Relaxed surfaces of Ta4CoC2 (P63/mmc)

Miller indices refer to the conventional cell with roughly a = 3.1 Å, c = 22.0 Å. A slab's termination, or an adsorbate's site, needn't be the most stable one. Unless it was free, the lattice is the bulk crystal's, which may come from another functional.

A (0001) slab (16 C, 8 Co and 32 Ta atoms), relaxed in r2SCAN with the first 32 atoms held:
56
Lattice="3.0916 0 0 0 10.7112 0 0 0 35.8876" pbc="T T F"
Ta 1.546 0.893 11.967
Ta 0 3.576 11.965
Ta 1.546 6.248 11.967
Ta 0 8.931 11.965
Ta 0 1.78 14.415
Ta 1.546 4.463 14.413
Ta 0 7.135 14.415
Ta 1.546 9.818 14.413
C 0 0.005 15.672
C 1.546 2.672 15.667
C 0 5.361 15.672
C 1.546 8.028 15.667
Ta 0 3.573 16.916
Ta 0 8.929 16.916
Ta 1.546 0.895 16.958
Ta 1.546 6.251 16.958
Co 0 1.844 18.93
Co 1.546 4.377 18.93
Co 0 7.2 18.93
Co 1.546 9.733 18.93
Ta 1.546 0.895 20.902
Ta 0 3.573 20.944
Ta 1.546 6.251 20.902
Ta 0 8.929 20.944
C 0 0.005 22.188
C 1.546 2.672 22.193
C 0 5.361 22.188
C 1.546 8.028 22.193
Ta 0 1.78 23.445
Ta 1.546 4.463 23.447
Ta 0 7.135 23.445
Ta 1.546 9.818 23.447
Co 1.546 1.205 7.522
Co 0 3.361 7.524
Co 1.546 6.561 7.522
Co 0 8.716 7.524
Ta 1.546 4.462 9.39
Ta 1.546 9.817 9.39
Ta 0 1.78 9.463
Ta 0 7.135 9.463
C 1.546 2.69 10.723
C 0 5.343 10.716
C 1.546 8.045 10.723
C 0 10.698 10.716
Ta 1.546 0.892 25.912
Ta 0 3.57 25.912
Ta 1.546 6.248 25.912
Ta 0 8.926 25.912
C 0 0 27.158
C 1.546 2.677 27.158
C 0 5.355 27.158
C 1.546 8.033 27.158
Ta 0 1.786 28.387
Ta 1.546 4.462 28.386
Ta 0 7.141 28.387
Ta 1.546 9.818 28.386

A (10-10) slab (16 C, 8 Co and 32 Ta atoms, net moment 0.4 μB), relaxed in r2SCAN:
56
Lattice="3.0916 0 0 0 22.96 0 0 0 29.0102" pbc="T T F"
Ta 0 3.827 8.529
Ta 0 7.653 8.529
C 1.546 2.361 8.998
C 1.546 9.119 8.998
Co 1.546 5.74 9.237
Ta 0 1.223 10
Ta 0 10.257 10
Ta 1.546 3.628 10.954
Ta 1.546 7.852 10.954
Co 0 5.74 11.136
Ta 1.546 12.743 11.053
Ta 1.546 21.697 11.053
C 0 2.339 11.81
C 0 9.141 11.81
C 0 14.067 11.766
C 0 20.373 11.766
Ta 1.546 1.142 12.718
Ta 1.546 10.338 12.718
Ta 1.546 15.231 12.803
Ta 1.546 19.209 12.803
Co 1.546 5.74 13.149
Ta 0 3.674 13.543
Ta 0 7.806 13.543
Ta 0 12.715 13.632
Ta 0 21.725 13.632
Co 0 17.22 13.76
C 1.546 2.453 14.483
C 1.546 9.027 14.483
C 1.546 13.933 14.527
C 1.546 20.507 14.527
Co 0 5.74 15.25
Ta 0 1.235 15.378
Ta 0 10.245 15.378
Ta 0 15.154 15.467
Ta 0 19.286 15.467
Co 1.546 17.22 15.861
Ta 1.546 3.751 16.207
Ta 1.546 7.729 16.207
Ta 1.546 12.622 16.292
Ta 1.546 21.818 16.292
C 0 2.587 17.244
C 0 8.893 17.244
C 0 13.819 17.2
C 0 20.621 17.2
Co 0 17.22 17.874
Ta 1.546 1.263 17.957
Ta 1.546 10.217 17.957
Ta 1.546 15.108 18.056
Ta 1.546 19.332 18.056
Ta 0 12.703 19.01
Ta 0 21.737 19.01
Co 1.546 17.22 19.773
C 1.546 13.841 20.012
C 1.546 20.599 20.012
Ta 0 15.307 20.481
Ta 0 19.133 20.481
